Relaxed structures: In0.625Ga0.375As/In0.125Al0.375Ga0.5As0.625Sb0.375 on In0.375Al0.625As(001)

Each layer is strained to the substrate's lattice, and an alloy is one quasirandom cell.

Bulk In0.125Al0.375Ga0.5As0.625Sb0.375, strained in its (001) plane (6 Al, 10 As, 8 Ga, 2 In and 6 Sb atoms), relaxed in r2SCAN+rVV10:
32
Lattice="8.235 0 0 0 8.235 0 0 0 11.8896" pbc="T T T"
Al 0.103 0.124 0.723
Ga 4.03 0.118 0.727
Ga 0.023 4.018 0.815
Ga 4.1 4.009 0.817
As 2.076 0.073 2.206
Sb 6.16 0.052 2.214
As 6.16 4.03 2.205
As 2.076 4.056 2.203
Ga 2.102 6.162 3.483
Ga 6.125 6.062 3.576
Ga 2.087 2.09 3.692
Al 6.138 2.148 3.803
As 0.026 2.105 5.029
Sb 0.027 6.14 5.022
As 4.076 2.095 5.205
Sb 4.08 6.147 5.2
In 0.096 0.1 6.658
Al 4.011 0.123 6.671
In 0.018 4.024 6.773
Ga 4.079 4.014 6.758
As 6.072 4.023 8.246
As 2.151 0.066 8.271
Sb 6.096 0.053 8.251
As 2.151 4.058 8.268
Ga 2.102 6.161 9.548
Al 6.153 6.05 9.605
Al 2.089 2.082 9.738
Al 6.155 2.143 9.838
Sb 0.035 6.148 11.149
As 0.035 2.099 11.151
As 4.088 2.095 11.186
Sb 4.098 6.153 11.206

A superlattice of the two layers (8 Al, 39 As, 21 Ga, 19 In and 9 Sb atoms), relaxed in r2SCAN:
96
Lattice="8.235 0 0 0 8.235 0 0 0 35.9196" pbc="T T T"
In 0.007 0.079 0.708
In 4.112 0.085 0.702
Ga 4.077 4.047 0.677
In 0.044 4.055 0.744
As 6.055 4.089 2.125
As 2.188 4.085 2.225
As 2.061 0.024 2.307
As 6.176 0.027 2.273
In 6.134 2.107 3.815
In 2.105 6.145 3.832
In 6.133 6.129 3.758
In 2.104 2.083 3.891
As 8.204 6.065 5.337
As 8.204 2.163 5.379
As 4.154 2.054 5.499
As 4.154 6.179 5.46
Ga 4.153 4.125 6.832
Ga 8.188 4.123 6.821
Ga 4.166 8.227 6.85
In 8.184 8.221 6.829
As 2.053 4.122 8.106
As 2.162 8.23 8.216
As 6.167 4.121 8.284
As 6.068 8.229 8.396
In 2.097 2.098 9.732
Ga 6.133 2.093 9.731
In 2.098 6.136 9.738
Ga 6.133 6.139 9.734
As 8.132 2.055 11.132
As 8.132 6.177 11.126
As 4.218 2.163 11.27
As 4.219 6.067 11.267
In 8.182 4.12 12.709
In 4.156 8.229 12.747
In 8.19 8.229 12.721
Ga 4.18 4.118 12.752
As 2.146 4.125 14.126
As 6.096 4.127 14.276
As 2.045 8.218 14.269
As 6.185 8.218 14.361
In 2.064 2.107 15.773
In 2.069 6.115 15.816
In 6.17 2.076 15.879
In 6.167 6.152 15.925
As 0.036 2.085 17.427
As 4.079 2.073 17.418
As 0.038 6.136 17.475
As 4.078 6.152 17.476
Al 0.107 0.011 18.762
Ga 4.018 0.021 18.768
Ga 4.11 4.085 18.829
Ga 0.006 4.088 18.869
As 2.071 0.033 20.246
Sb 6.158 0.026 20.237
As 2.082 4.086 20.219
As 6.148 4.065 20.241
Ga 2.103 6.154 21.543
Ga 6.119 6.07 21.635
Ga 2.086 2.092 21.682
Al 6.135 2.149 21.796
As 0.025 2.111 23.025
Sb 0.023 6.143 23.066
As 4.075 2.097 23.202
Sb 4.078 6.15 23.246
In 0.094 0.118 24.672
Al 4.012 0.137 24.683
In 0.016 4.017 24.792
Ga 4.077 4.006 24.77
As 2.154 0.073 26.275
Sb 6.091 0.059 26.262
As 6.069 4.02 26.258
As 2.154 4.054 26.279
Ga 2.111 6.165 27.55
Al 6.149 6.05 27.608
Al 2.096 2.08 27.741
Al 6.153 2.146 27.845
As 0.04 2.097 29.132
Sb 0.039 6.156 29.136
As 4.089 2.1 29.194
Sb 4.1 6.156 29.217
Al 0.103 0.132 30.597
Ga 4.039 0.126 30.622
Ga 0.039 4.017 30.67
Ga 4.096 4.01 30.719
As 2.071 0.087 32.08
Sb 6.175 0.066 32.101
As 6.193 4.024 32.057
As 2.056 4.055 32.097
Ga 2.076 6.183 33.348
Ga 6.163 6.051 33.417
Ga 2.069 2.083 33.593
Al 6.171 2.172 33.682
Sb 0.024 6.166 34.917
As 0.023 2.085 34.974
As 4.097 2.163 35.037
Sb 4.096 6.097 34.983
